Relaxed point defects in Mg3Se2S (Cc)

Each is one defect in a periodic cell, named by the atoms that it adds and removes. Nearby atoms may have rearranged, and its site needn't be the most stable one. Unless it was free, the lattice is the bulk crystal's, which may come from another functional.

Cr in place of one Mg atom (CrMg23S8Se16, charge +4, atomic moments summing to 3.1 μB), relaxed in r2SCAN+rVV10:
48
Lattice="-5.943 6.1895 6.7325 -5.943 -6.1895 6.7325 8.3428 6.1895 6.7328" pbc="T T T"
Mg -1.168 -0.929 3.301
Mg -1.168 3.066 3.54
S -2.315 1.028 4.214
Se 1.269 3.106 4.298
Mg -2.413 1.007 6.65
Mg -2.445 -3.062 6.769
Cr -5.852 -1.034 6.814
Mg -5.923 3.205 6.785
Mg 4.875 5.169 6.762
Mg 1.212 3.184 6.882
Mg -2.21 5.143 6.88
S -3.732 -1.004 7.545
Se -0.008 1.02 7.566
S 7.18 5.178 7.585
Se -3.527 3.076 7.653
Se 3.694 3.063 7.666
S 0.102 5.186 7.692
Mg -3.626 -0.945 10.129
Mg -0.033 5.231 10.122
Mg 0.109 1.018 10.168
Mg 3.59 2.949 10.228
Mg -3.564 2.974 10.228
Mg -3.421 7.226 10.222
Mg 3.73 7.286 10.185
Mg -0.036 9.195 10.175
Mg -7.001 0.972 10.263
Se -1.198 -1.041 10.904
Se -8.234 3.122 10.926
Se -8.313 -1.036 11.049
S -4.719 1.007 11.037
S 2.403 0.999 10.991
Se -1.121 3.106 10.985
Se -4.718 5.151 10.978
S -1.124 7.197 11.016
Se 2.405 9.305 10.964
Se 2.452 5.158 11.19
Mg 2.438 0.913 13.42
Mg -1.209 7.102 13.442
Mg -4.713 0.954 13.496
Mg -1.218 3.197 13.535
Mg -4.614 5.142 13.579
Se -5.949 3.086 14.3
Se 1.355 3.232 14.318
Se 1.334 7.06 14.316
Se -9.489 1.018 14.379
Se -2.293 1.04 14.375
S -2.323 5.174 14.389
Mg -2.361 5.229 16.841

Cr in place of one Mg atom (CrMg23S8Se16, charge +2, atomic moments summing to 1.9 μB), relaxed in r2SCAN+rVV10:
48
Lattice="-5.943 6.1895 6.7325 -5.943 -6.1895 6.7325 8.3428 6.1895 6.7328" pbc="T T T"
Mg -1.126 -0.999 3.324
Cr -1.163 3.017 3.431
S -2.228 1.189 4.196
Se 1.072 3.094 4.169
Mg -5.897 -5.326 6.722
Mg -2.32 -3.018 6.781
Mg -5.802 -0.961 6.823
Mg -2.332 0.995 6.788
Mg 4.848 5.123 6.803
Mg -5.971 3.153 6.855
Mg 1.152 3.153 6.876
Mg -2.238 5.078 6.891
S -3.499 -1.013 7.581
Se 0.049 1.009 7.64
Se 3.578 3.049 7.581
S 0.057 5.174 7.643
S 7.159 5.172 7.626
Se -3.542 3.046 7.664
Mg -3.534 -0.897 10.024
Mg 3.573 3.001 10.143
Mg 0.044 5.235 10.115
Mg -3.434 7.116 10.091
Mg 0.116 0.992 10.206
Mg -6.977 1.085 10.163
Mg -3.509 2.994 10.234
Mg 3.639 7.259 10.172
Mg 0.004 9.186 10.169
Se -8.189 -1.222 10.938
Se -1.187 -1.081 10.983
S -4.706 0.986 11.01
S 2.45 0.99 11.015
Se -8.288 3.127 10.962
Se -1.069 3.109 11.042
Se -4.708 5.131 10.998
Se 2.464 5.144 11.021
S -1.171 7.192 10.977
Se 2.421 9.307 11.037
Mg -1.199 7.141 13.432
Mg -4.72 0.949 13.474
Mg -1.248 3.161 13.578
Mg -4.633 5.131 13.557
Se -9.439 1.016 14.276
Se -2.315 1.012 14.377
Se -5.87 3.049 14.356
S -2.323 5.179 14.376
Se 1.195 7.205 14.37
Se 1.265 3.057 14.54
Mg -2.42 5.187 16.804

Cr in place of one Mg atom (CrMg23S8Se16, atomic moments summing to 3.3 μB), relaxed in r2SCAN+rVV10:
48
Lattice="-5.943 6.1895 6.7325 -5.943 -6.1895 6.7325 8.3428 6.1895 6.7328" pbc="T T T"
Mg -1.19 -0.962 3.375
Mg -1.176 2.992 3.425
S -2.363 1 4.276
Se 1.229 3.106 4.28
Mg -5.913 -5.28 6.711
Mg -2.392 0.948 6.746
Mg -2.4 -3.015 6.831
Cr -5.817 -1.034 6.822
Mg 1.202 3.149 6.834
Mg -5.916 3.222 6.797
Mg -2.24 5.151 6.779
Mg 4.861 5.15 6.848
Se 0.027 1.017 7.633
Se -3.503 3.085 7.621
S 0.06 5.179 7.619
S 7.179 5.179 7.648
S -3.555 -1.013 7.703
Se 3.627 3.052 7.658
Mg -0.044 5.229 10.073
Mg -3.561 -0.962 10.151
Mg -7.013 1.047 10.155
Mg 0.105 1.022 10.189
Mg -3.568 3.016 10.178
Mg 3.549 3.021 10.219
Mg -3.467 7.22 10.182
Mg 3.653 7.221 10.225
Mg 0.002 9.216 10.183
Se -8.268 -1.042 10.949
Se -1.153 -1.04 11.027
S -4.719 1.02 11.015
S 2.424 0.984 10.987
Se -8.3 3.121 10.997
Se -1.151 3.108 10.991
Se -4.726 5.148 10.995
Se 2.332 5.153 11.028
S -1.156 7.209 10.993
Se 2.429 9.339 10.978
Mg -4.733 0.977 13.476
Mg -1.134 3.164 13.546
Mg -1.128 7.152 13.453
Mg -4.627 5.15 13.552
Se 1.317 3.031 14.314
S -2.298 5.179 14.341
Se 1.31 7.259 14.308
Se -9.459 1.011 14.354
Se -2.327 1.045 14.393
Se -5.908 3.08 14.362
Mg -2.334 5.234 16.798

Cr in place of one Mg atom (CrMg23S8Se16, charge -2, atomic moments summing to 3.5 μB), relaxed in r2SCAN+rVV10:
48
Lattice="-5.943 6.1895 6.7325 -5.943 -6.1895 6.7325 8.3428 6.1895 6.7328" pbc="T T T"
Mg -1.137 -0.989 3.332
Cr -1.41 2.969 3.565
Se 1.165 3.118 4.23
S -2.367 0.857 4.293
Mg -5.913 -5.152 6.722
Mg -2.345 0.965 6.708
Mg -2.453 -3.017 6.799
Mg -5.812 -1.101 6.786
Mg 1.197 3.171 6.752
Mg -2.251 5.13 6.765
Mg 4.863 5.157 6.82
Mg -5.955 3.182 6.856
Se -3.517 3.064 7.611
S 0.045 5.165 7.634
S 7.189 5.224 7.594
S -3.511 -0.984 7.668
Se 0.048 1.048 7.651
Se 3.621 3.07 7.666
Mg -3.585 -1.001 10.131
Mg -6.99 1.087 10.137
Mg 0.002 5.248 10.088
Mg 0.1 1.027 10.201
Mg -3.579 3.017 10.166
Mg -3.484 7.266 10.219
Mg 3.733 7.272 10.173
Mg 0.037 9.2 10.169
Mg 3.569 3.033 10.252
Se -1.152 -1.058 10.993
Se -8.288 -0.915 10.979
S -4.694 1.008 11.014
S 2.409 0.998 10.981
Se -8.274 3.127 10.981
Se -1.146 3.131 11.008
Se -4.691 5.153 11.019
Se 2.402 5.199 10.954
S -1.147 7.217 10.997
Se 2.446 9.332 11.021
Mg -4.743 0.939 13.468
Mg -1.183 7.153 13.457
Mg -1.109 3.181 13.604
Mg -4.645 5.165 13.57
Se -2.336 1.049 14.343
Se -5.933 3.064 14.331
Se 1.241 7.196 14.302
Se -9.448 1.002 14.389
Se 1.271 3.078 14.404
S -2.33 5.182 14.358
Mg -2.316 5.232 16.826

Cr in place of one Mg atom (CrMg23S8Se16, charge -1, atomic moments summing to 3.8 μB), relaxed in r2SCAN+rVV10:
48
Lattice="-5.943 6.1895 6.7325 -5.943 -6.1895 6.7325 8.3428 6.1895 6.7328" pbc="T T T"
Mg -1.175 -0.96 3.364
Mg -1.182 3.01 3.421
S -2.344 1.009 4.275
Se 1.236 3.117 4.274
Mg -2.376 0.951 6.733
Mg -2.416 -3.063 6.844
Mg -5.865 -1.071 6.831
Mg -5.952 3.211 6.827
Mg 1.19 3.168 6.828
Mg -2.303 5.181 6.837
Mg 4.906 5.177 6.822
S -3.537 -1.013 7.635
Se 0.023 1.036 7.639
Se -3.523 3.058 7.636
Se 3.617 3.088 7.611
S 0.036 5.18 7.636
S 7.155 5.131 7.682
Mg -3.56 -0.968 10.095
Mg 0.023 5.233 10.1
Mg -7.042 1.039 10.183
Mg 0.146 1.042 10.215
Mg -3.565 3.019 10.19
Mg 3.593 3.015 10.177
Mg -3.454 7.22 10.165
Mg 3.69 7.232 10.183
Mg 0.013 9.208 10.193
S 2.45 1.022 10.908
Se -8.275 -1.046 11.005
Se -1.153 -1.033 10.988
S -4.72 1.004 11.003
Se -8.275 3.124 11.018
Se -1.142 3.129 10.993
Se -4.713 5.151 11.022
Se 2.43 5.16 10.992
S -1.138 7.199 11.012
Se 2.437 9.317 10.993
Cr 2.323 0.879 13.365
Mg -4.748 0.96 13.469
Mg -1.164 7.159 13.478
Mg -1.138 3.179 13.561
Mg -4.642 5.155 13.577
Se -9.504 1.024 14.377
Se -2.344 1.049 14.356
Se -5.909 3.066 14.368
Se 1.248 3.063 14.364
S -2.324 5.182 14.362
Se 1.248 7.229 14.358
Mg -2.343 5.25 16.838

Cr in place of one Mg atom (CrMg23S8Se16, charge +1, atomic moments summing to 2.6 μB), relaxed in r2SCAN+rVV10:
48
Lattice="-5.943 6.1895 6.7325 -5.943 -6.1895 6.7325 8.3428 6.1895 6.7328" pbc="T T T"
Mg -1.132 -1.04 3.322
Cr -1.266 3.001 3.522
S -2.265 0.985 4.211
Se 1.086 3.133 4.187
Mg -2.337 0.941 6.739
Mg -5.933 -5.273 6.755
Mg -2.349 -3.023 6.798
Mg -5.924 3.157 6.803
Mg 1.148 3.161 6.828
Mg -2.238 5.129 6.831
Mg 4.86 5.116 6.805
Mg -5.839 -1.016 6.856
S -3.52 -1.022 7.61
Se 0.049 1.01 7.633
Se -3.495 3.049 7.616
Se 3.573 3.047 7.593
S 7.179 5.148 7.611
S 0.055 5.183 7.642
Mg -3.56 -0.925 10.059
Mg -6.964 1.12 10.149
Mg 0.019 5.236 10.111
Mg -3.48 7.191 10.137
Mg 0.121 0.992 10.197
Mg -3.485 3.013 10.19
Mg 3.556 2.997 10.158
Mg 3.676 7.187 10.184
Mg 0.025 9.186 10.173
Se -8.17 -1.042 10.927
Se -1.176 -1.08 10.983
S -4.682 1.026 10.997
S 2.442 0.982 11.027
Se -8.306 3.115 10.977
Se -1.071 3.104 11.045
Se -4.696 5.127 10.989
Se 2.423 5.124 11.036
S -1.178 7.203 10.981
Se 2.465 9.294 10.985
Mg -1.183 7.144 13.44
Mg -4.721 0.954 13.462
Mg -1.202 3.152 13.597
Mg -4.628 5.13 13.551
Se -9.462 1.023 14.314
Se 1.224 7.235 14.344
Se -2.32 1.001 14.373
Se -5.881 3.052 14.352
S -2.316 5.178 14.373
Se 1.255 3.059 14.539
Mg -2.348 5.214 16.819

Cr in place of one Mg atom (CrMg23S8Se16, charge +3, atomic moments summing to 1.2 μB), relaxed in r2SCAN+rVV10:
48
Lattice="-5.943 6.1895 6.7325 -5.943 -6.1895 6.7325 8.3428 6.1895 6.7328" pbc="T T T"
Mg -1.139 -0.945 3.336
Mg -1.166 3.057 3.526
S -2.308 1.017 4.226
Se 1.248 3.093 4.273
Mg -5.882 -5.272 6.687
Mg -2.39 -3.085 6.748
Mg -2.383 1.019 6.667
Cr -5.831 -1.033 6.806
Mg -5.895 3.232 6.803
Mg -2.217 5.146 6.848
Mg 4.883 5.16 6.791
Mg 1.211 3.166 6.853
S -3.72 -1.02 7.547
Se 0 1.013 7.593
Se 3.663 3.067 7.646
S 7.192 5.195 7.609
Se -3.516 3.072 7.653
S 0.1 5.179 7.674
Mg -0.036 5.225 10.107
Mg -3.599 -0.965 10.156
Mg 0.116 1.013 10.174
Mg 3.623 2.932 10.197
Mg -3.53 2.998 10.221
Mg -3.428 7.219 10.2
Mg 3.735 7.293 10.213
Mg -0.017 9.207 10.178
Mg -6.985 0.982 10.272
Se -1.18 -1.04 10.943
Se -8.242 3.112 10.921
Se -8.306 -1.041 11.012
S -4.694 1.01 11.03
S 2.415 0.998 10.989
Se -1.094 3.101 11.005
Se -4.696 5.144 10.985
S -1.12 7.196 11.009
Se 2.403 9.299 10.993
Se 2.462 5.148 11.189
Mg -1.23 7.113 13.436
Mg -4.711 0.964 13.498
Mg -1.23 3.193 13.538
Mg -4.628 5.15 13.563
Se -5.928 3.088 14.326
Se 1.367 3.249 14.297
Se 1.343 7.043 14.297
Se -9.47 1.02 14.368
Se -2.289 1.036 14.402
S -2.326 5.174 14.392
Mg -2.364 5.218 16.847

Pd in place of one Mg atom (Mg23PdS8Se16, atomic moments summing to 1.5 μB), loosely relaxed in r2SCAN+rVV10:
48
Lattice="-5.943 6.1895 6.7325 -5.943 -6.1895 6.7325 8.3428 6.1895 6.7328" pbc="T T T"
Mg -1.135 -1.027 3.321
Pd -1.397 3.009 3.609
S -2.319 0.859 4.25
Se 1.099 3.144 4.23
Mg -2.347 0.928 6.706
Mg -5.958 -5.212 6.78
Mg -2.376 -3.01 6.803
Mg -5.9 3.188 6.767
Mg 1.136 3.17 6.809
Mg 4.861 5.128 6.817
Mg -2.249 5.176 6.788
Mg -5.861 -1.029 6.871
S -3.537 -1.013 7.632
Se 0.04 1.016 7.644
Se -3.477 3.068 7.592
Se 3.568 3.062 7.614
S 0.043 5.198 7.643
S 7.187 5.158 7.6
Mg -3.594 -0.959 10.085
Mg -6.966 1.148 10.137
Mg 0.003 5.247 10.109
Mg 0.107 1.005 10.205
Mg -3.482 3.025 10.163
Mg 3.543 3.017 10.179
Mg -3.511 7.249 10.171
Mg 3.71 7.184 10.191
Mg 0.03 9.198 10.171
Se 2.478 9.315 10.95
Se -1.181 -1.074 10.991
Se -8.219 -0.893 10.951
S -4.676 1.047 10.986
S 2.417 1.008 11.038
Se -8.314 3.13 10.981
Se -1.086 3.117 11.045
Se -4.688 5.131 10.983
Se 2.397 5.143 11.038
S -1.181 7.22 10.987
Mg -4.727 0.961 13.45
Mg -1.178 7.166 13.45
Mg -4.633 5.145 13.545
Mg -1.172 3.171 13.614
Se -9.479 1.045 14.346
Se -5.894 3.062 14.346
Se 1.24 7.276 14.322
Se -2.329 1.016 14.366
S -2.323 5.199 14.369
Se 1.24 3.083 14.508
Mg -2.317 5.264 16.83

Pd in place of one Mg atom (Mg23PdS8Se16, charge +2), relaxed in r2SCAN+rVV10:
48
Lattice="-5.943 6.1895 6.7325 -5.943 -6.1895 6.7325 8.3428 6.1895 6.7328" pbc="T T T"
Mg -1.077 -1.117 3.265
Pd -1.451 3.054 3.652
S -2.182 0.883 4.15
Se 0.942 3.181 4.203
Mg -2.326 0.925 6.712
Mg -5.881 3.174 6.746
Mg -5.963 -5.287 6.79
Mg -2.352 -3.002 6.801
Mg 4.84 5.096 6.798
Mg -2.237 5.182 6.842
Mg -5.86 -0.971 6.907
Mg 1.059 3.173 6.907
S -3.54 -1.01 7.606
Se -3.451 3.064 7.572
Se 3.51 3.054 7.584
S 7.169 5.114 7.572
Se 0.03 0.989 7.655
S 0.036 5.228 7.671
Mg -3.594 -0.875 10.041
Mg -6.87 1.285 10.097
Mg 0.005 5.281 10.143
Mg -3.524 7.193 10.127
Mg 0.097 0.957 10.22
Mg -3.399 3.039 10.164
Mg 3.503 2.998 10.161
Mg 3.705 7.157 10.182
Mg 0.044 9.187 10.16
Se -8.075 -0.855 10.882
Se 2.518 9.295 10.939
Se -1.223 -1.118 10.981
S -4.633 1.093 10.994
Se -8.349 3.138 10.975
Se -4.669 5.107 10.981
S -1.22 7.242 10.978
S 2.419 0.985 11.06
Se -1.003 3.111 11.097
Se 2.407 5.128 11.08
Mg -1.207 7.175 13.431
Mg -4.72 0.976 13.459
Mg -4.631 5.133 13.547
Mg -1.286 3.157 13.645
Se -9.496 1.06 14.311
Se -5.887 3.062 14.343
Se 1.212 7.296 14.315
Se -2.325 0.974 14.38
S -2.324 5.214 14.379
Se 1.202 3.08 14.664
Mg -2.345 5.254 16.814

Pd in place of one Mg atom (Mg23PdS8Se16, charge -2), loosely relaxed in r2SCAN+rVV10:
48
Lattice="-5.943 6.1895 6.7325 -5.943 -6.1895 6.7325 8.3428 6.1895 6.7328" pbc="T T T"
Mg -1.196 3.003 3.367
Mg -1.146 -0.932 3.482
S -2.353 1.029 4.332
Se 1.199 3.078 4.306
Mg 5.05 5.302 6.712
Mg -5.915 -1.11 6.848
Mg -2.359 0.957 6.797
Mg -5.937 3.313 6.784
Mg -2.459 -3.112 6.891
Mg 1.202 3.133 6.871
Mg -2.306 5.216 6.857
S -3.567 -1.02 7.631
Se 3.661 3.178 7.561
S 0.043 5.17 7.648
Se -3.522 3.075 7.653
Se 0.026 1.029 7.751
S 7.126 5.052 7.845
Mg -3.637 -1.007 10.083
Mg 3.649 3.097 10.119
Mg 0.015 5.197 10.111
Mg -3.448 7.209 10.149
Mg -7.062 1.057 10.166
Mg -3.578 3.02 10.21
Mg 3.706 7.213 10.168
Mg 0.001 9.165 10.184
Mg 0.19 0.969 10.44
S 2.535 1.102 10.797
Se -1.235 -1.109 10.915
Se -8.256 -1.049 11.011
S -4.739 0.996 11.003
Se -1.158 3.109 11.021
Se 2.423 5.174 10.992
S -1.138 7.167 11.028
Se 2.433 9.284 10.956
Se -8.256 3.137 11.061
Se -4.683 5.154 11.104
Pd 1.827 0.365 12.912
Mg -4.74 0.946 13.472
Mg -1.157 7.198 13.51
Mg -1.1 3.203 13.594
Mg -4.626 5.17 13.662
Se -2.336 1.059 14.342
Se 1.283 2.963 14.321
Se 1.276 7.258 14.342
Se -9.572 0.998 14.385
Se -5.916 3.047 14.362
S -2.293 5.202 14.402
Mg -2.35 5.257 16.902

Pd in place of one Mg atom (Mg23PdS8Se16, charge -1, atomic moments summing to 0.8 μB), relaxed in r2SCAN+rVV10:
48
Lattice="-5.943 6.1895 6.7325 -5.943 -6.1895 6.7325 8.3428 6.1895 6.7328" pbc="T T T"
Mg -1.186 2.988 3.349
Mg -1.212 -0.98 3.39
S -2.362 1.001 4.271
Se 1.206 3.096 4.301
Pd -5.398 -0.946 6.525
Mg -2.418 0.938 6.746
Mg -2.417 -3.017 6.845
Mg -5.953 3.149 6.821
Mg -2.272 5.143 6.76
Mg 1.214 3.134 6.851
Mg 4.868 5.134 6.895
Se 0.031 1.015 7.647
Se 3.649 3.005 7.649
Se -3.518 3.084 7.63
S 0.032 5.164 7.59
S 7.188 5.16 7.667
S -3.392 -1.007 7.8
Mg -0.095 5.211 10.042
Mg -7.015 1.007 10.088
Mg -3.552 -0.978 10.197
Mg 0.093 1.015 10.204
Mg -3.59 2.993 10.184
Mg 3.533 3.015 10.224
Mg -3.492 7.22 10.189
Mg 3.643 7.198 10.237
Mg -0.006 9.196 10.2
Se 2.289 5.147 10.846
Se -8.285 -1.058 10.942
S -4.736 1.003 11.033
S 2.41 0.975 11.005
Se -8.303 3.085 10.999
Se -1.18 3.094 11
Se -4.74 5.135 11.008
S -1.183 7.193 10.995
Se 2.421 9.327 10.988
Se -1.14 -1.056 11.075
Mg -4.725 0.966 13.494
Mg 2.374 0.966 13.486
Mg -1.06 7.104 13.467
Mg -1.067 3.163 13.573
Mg -4.632 5.139 13.57
Se 1.355 3.12 14.292
Se 1.366 7.145 14.273
Se -9.476 0.999 14.362
Se -2.314 1.052 14.386
Se -5.905 3.059 14.377
S -2.307 5.163 14.351
Mg -2.351 5.226 16.809

Pd in place of one Mg atom (Mg23PdS8Se16, charge +1, atomic moments summing to 2.2 μB), relaxed in r2SCAN+rVV10:
48
Lattice="-5.943 6.1895 6.7325 -5.943 -6.1895 6.7325 8.3428 6.1895 6.7328" pbc="T T T"
Mg -1.151 -0.966 3.344
Mg -1.165 3.035 3.489
S -2.318 1.004 4.234
Se 1.247 3.104 4.265
Mg -5.9 -5.267 6.707
Mg -2.357 0.984 6.69
Mg -2.365 -3.07 6.768
Pd -5.81 -1.054 6.811
Mg 1.21 3.146 6.824
Mg -5.915 3.19 6.806
Mg -2.24 5.135 6.842
Mg 4.874 5.142 6.808
S -3.549 -1.023 7.594
Se 0.027 1.016 7.624
Se 3.644 3.05 7.645
Se -3.515 3.052 7.634
S 7.187 5.178 7.62
S 0.084 5.166 7.651
Mg -3.574 -0.975 10.108
Mg -0.015 5.217 10.104
Mg -7 0.985 10.228
Mg 0.099 1.012 10.178
Mg 3.611 2.947 10.195
Mg -3.552 3.004 10.189
Mg -3.453 7.206 10.184
Mg 3.713 7.273 10.206
Mg -0.012 9.198 10.174
Se -8.253 3.102 10.946
Se -8.3 -1.052 11.012
Se -1.17 -1.051 10.982
S -4.698 0.995 11.009
S 2.411 0.988 10.997
Se -1.128 3.106 11
Se -4.705 5.136 10.992
Se 2.45 5.139 11.032
S -1.141 7.185 11.002
Se 2.406 9.305 10.999
Mg -1.203 7.11 13.443
Mg -4.72 0.956 13.473
Mg -1.212 3.19 13.536
Mg -4.654 5.138 13.545
Se 1.278 3.108 14.337
Se 1.267 7.157 14.345
Se -9.465 1.02 14.36
Se -2.304 1.031 14.387
Se -5.906 3.057 14.354
S -2.344 5.172 14.384
Mg -2.363 5.214 16.843

Pd in place of one Mg atom (Mg23PdS8Se16, charge +4), loosely relaxed in r2SCAN+rVV10:
48
Lattice="-5.943 6.1895 6.7325 -5.943 -6.1895 6.7325 8.3428 6.1895 6.7328" pbc="T T T"
Mg -1.158 -0.941 3.362
Mg -1.118 2.996 3.44
S -2.322 1.026 4.255
Se 1.26 3.005 4.256
Mg -2.04 5.434 6.558
Mg -2.257 0.809 6.655
Mg 1.149 3.161 6.812
Mg 4.786 5.228 6.81
Pd -5.738 -0.999 6.955
Se 0.039 1.011 7.61
Se -5.863 1.311 7.622
S 7.086 5.366 7.642
S -3.541 -1.106 7.665
Se 3.565 3.165 7.687
S 0.019 5.123 7.731
Se -3.856 2.627 7.819
Mg 0.09 0.955 10.142
Mg -3.455 7.13 10.099
Mg -3.59 -1.035 10.241
Mg 3.57 2.906 10.217
Mg -0.104 5.159 10.192
Mg -0.063 9.214 10.164
Mg -6.91 1.077 10.308
Mg 3.705 7.23 10.315
Mg -3.599 2.915 10.485
Se -8.253 -1.032 10.803
S 2.399 0.929 10.924
Se -8.28 3.115 10.898
Se 2.402 9.333 10.878
Se -1.182 -1.059 11
Se -1.136 3.017 11.006
Se -4.72 5.105 10.984
S -1.158 7.188 10.973
S -4.702 0.896 11.204
Se 2.418 5.09 11.242
Mg 2.455 9.968 13.248
Mg 2.361 0.991 13.32
Mg -1.763 7.223 13.27
Mg -8.403 2.997 13.446
Mg -1.248 3.166 13.524
Mg -4.731 5.077 13.538
Mg -4.757 0.945 13.649
Se 1.356 3.177 14.193
Se -9.571 0.885 14.28
S -2.376 5.165 14.292
Se -6.034 3.047 14.358
Se -2.353 1.069 14.498
Mg -2.359 5.229 16.711

Pd in place of one Mg atom (Mg23PdS8Se16, charge +3, atomic moments summing to 0.7 μB), relaxed in r2SCAN+rVV10:
48
Lattice="-5.943 6.1895 6.7325 -5.943 -6.1895 6.7325 8.3428 6.1895 6.7328" pbc="T T T"
Mg -1.179 -0.959 3.388
Mg -1.118 2.953 3.415
S -2.346 1.004 4.293
Se 1.251 3.001 4.287
Mg -2.018 5.436 6.522
Mg -2.312 0.746 6.708
Mg 1.149 3.138 6.835
Mg 4.803 5.221 6.835
Pd -5.77 -1.011 6.964
Se 0.019 0.99 7.627
Se -5.918 1.323 7.594
S -3.549 -1.168 7.741
Se 3.568 3.156 7.713
S 0.033 5.128 7.707
S 7.107 5.324 7.66
Se -3.871 2.623 7.798
Mg -3.474 7.138 10.101
Mg 0.085 0.973 10.164
Mg -6.895 1.076 10.242
Mg -0.108 5.183 10.165
Mg -0.043 9.236 10.151
Mg -3.565 -1.051 10.251
Mg 3.527 3.009 10.265
Mg 3.683 7.245 10.301
Mg -3.622 2.909 10.444
Se -8.232 -1.039 10.771
Se 2.425 9.393 10.828
S 2.403 0.974 10.933
Se -8.295 3.093 10.921
Se -1.161 -1.055 11.036
Se -1.166 3.043 10.976
Se -4.73 5.105 10.991
S -1.171 7.218 10.954
S -4.704 0.888 11.194
Se 2.324 5.177 11.21
Mg 2.414 9.896 13.226
Mg 2.383 0.958 13.342
Mg -1.747 7.243 13.258
Mg -8.388 3.011 13.481
Mg -1.176 3.183 13.504
Mg -4.717 5.072 13.547
Mg -4.709 0.941 13.637
Se 1.368 3.106 14.221
Se -9.538 0.868 14.283
Se -6.003 3.027 14.348
S -2.35 5.181 14.271
Se -2.307 1.092 14.482
Mg -2.338 5.293 16.694

Ru in place of one Mg atom (Mg23RuS8Se16, atomic moments summing to 3.4 μB), loosely relaxed in r2SCAN+rVV10:
48
Lattice="-5.943 6.1895 6.7325 -5.943 -6.1895 6.7325 8.3428 6.1895 6.7328" pbc="T T T"
Mg -1.18 -0.946 3.359
Ru -1.216 2.972 3.459
Se 1.25 3.12 4.235
S -2.379 0.991 4.301
Mg -5.931 -5.244 6.727
Mg -2.372 -3.01 6.806
Mg -5.835 -1.002 6.815
Mg -2.362 0.964 6.759
Mg -5.946 3.181 6.824
Mg 1.179 3.172 6.805
Mg -2.261 5.149 6.825
Mg 4.863 5.15 6.82
S -3.528 -1.009 7.633
Se 0.045 1.036 7.637
Se -3.524 3.072 7.64
Se 3.602 3.066 7.615
S 0.049 5.182 7.636
S 7.176 5.184 7.633
Mg -3.556 -0.939 10.091
Mg 0.018 5.231 10.097
Mg -7.033 1.045 10.189
Mg 0.11 1.034 10.194
Mg -3.551 3.019 10.197
Mg 3.573 3.021 10.174
Mg -3.454 7.209 10.168
Mg 3.665 7.237 10.182
Mg 0.004 9.205 10.18
Se -8.309 -1.038 11.001
Se -1.156 -1.042 10.995
S -4.72 1.017 11.002
S 2.424 1.016 11
Se -8.29 3.134 10.984
Se -1.127 3.125 11.013
Se -4.723 5.151 10.996
Se 2.42 5.154 10.994
S -1.146 7.198 10.996
Se 2.422 9.323 11
Mg -4.736 0.959 13.462
Mg -1.174 7.152 13.456
Mg -1.168 3.178 13.571
Mg -4.642 5.151 13.553
Se -9.469 1.039 14.344
Se 1.281 3.08 14.344
Se -2.331 1.04 14.361
Se -5.894 3.065 14.357
S -2.33 5.185 14.363
Se 1.226 7.241 14.365
Mg -2.365 5.237 16.822

Ru in place of one Mg atom (Mg23RuS8Se16, charge +2), loosely relaxed in r2SCAN+rVV10:
48
Lattice="-5.943 6.1895 6.7325 -5.943 -6.1895 6.7325 8.3428 6.1895 6.7328" pbc="T T T"
Mg -1.135 -1.005 3.32
Ru -1.177 3.01 3.429
S -2.255 1.168 4.201
Se 1.082 3.111 4.181
Mg -5.906 -5.329 6.72
Mg -2.335 -3.011 6.779
Mg -5.814 -0.948 6.824
Mg -2.345 1.006 6.794
Mg 4.834 5.13 6.805
Mg -5.985 3.155 6.853
Mg 1.137 3.167 6.887
Mg -2.247 5.08 6.906
S -3.512 -1.004 7.578
Se 0.035 1.02 7.645
Se 3.564 3.055 7.584
S 7.146 5.173 7.624
Se -3.559 3.052 7.669
S 0.045 5.187 7.656
Mg -3.547 -0.873 10.019
Mg 3.559 3.001 10.146
Mg 0.029 5.246 10.125
Mg -3.448 7.13 10.087
Mg 0.104 0.994 10.21
Mg -6.981 1.099 10.159
Mg -3.516 3.011 10.237
Mg 3.615 7.261 10.168
Mg -0.012 9.193 10.166
Se -8.209 -1.203 10.95
Se -1.204 -1.077 10.985
S -4.715 1.006 11.013
S 2.44 0.989 11.014
Se -8.305 3.13 10.963
Se -1.076 3.115 11.047
Se -4.72 5.145 10.995
Se 2.45 5.144 11.024
S -1.186 7.203 10.979
Se 2.403 9.309 11.036
Mg -1.216 7.148 13.433
Mg -4.737 0.959 13.476
Mg -1.271 3.169 13.58
Mg -4.651 5.144 13.553
Se -9.451 1.021 14.27
Se -2.334 1.016 14.375
Se -5.886 3.062 14.354
S -2.343 5.188 14.374
Se 1.178 7.212 14.37
Se 1.249 3.062 14.514
Mg -2.435 5.184 16.799

Ru in place of one Mg atom (Mg23RuS8Se16, charge +4, atomic moments summing to 1.5 μB), loosely relaxed in r2SCAN+rVV10:
48
Lattice="-5.943 6.1895 6.7325 -5.943 -6.1895 6.7325 8.3428 6.1895 6.7328" pbc="T T T"
Mg -1.085 -0.94 3.339
Mg -1.166 3.046 3.65
S -2.317 0.995 4.219
Se 1.254 3.089 4.25
Mg -2.327 1.061 6.65
Mg -5.839 -5.351 6.659
Ru -5.828 -1.031 6.796
Mg 1.189 3.151 6.829
Mg -5.844 3.345 6.788
Mg -2.242 5.138 6.85
Mg 4.875 5.162 6.773
S -3.73 -1.033 7.532
Se 0.006 1.019 7.609
Se 3.635 3.09 7.641
S 0.084 5.176 7.638
S 7.167 5.219 7.627
Se -3.511 3.046 7.662
Mg -0.156 5.231 10.042
Mg -3.591 -0.961 10.237
Mg 0.092 0.997 10.151
Mg 3.657 2.836 10.152
Mg -3.517 3.023 10.223
Mg -3.436 7.202 10.18
Mg 3.754 7.387 10.192
Mg -0.043 9.222 10.155
Mg -6.982 1 10.398
Se -8.247 3.141 10.898
Se -8.336 -1.038 10.99
Se -1.184 -1.038 10.956
S -4.679 1.031 11.033
S 2.386 0.991 10.997
Se -1.062 3.101 11.029
Se -4.665 5.145 10.993
S -1.124 7.206 11.005
Se 2.36 9.294 11.029
Se 2.448 5.139 11.197
Mg -8.264 3.037 13.436
Mg -1.37 7.127 13.396
Mg -4.731 0.981 13.501
Mg -1.374 3.198 13.518
Mg -4.672 5.155 13.533
Se -5.92 3.087 14.347
Se 1.362 3.301 14.297
Se 1.351 7.006 14.312
Se -9.469 1.031 14.356
Se -2.309 1.019 14.413
S -2.363 5.188 14.415
Mg -2.416 5.203 16.859
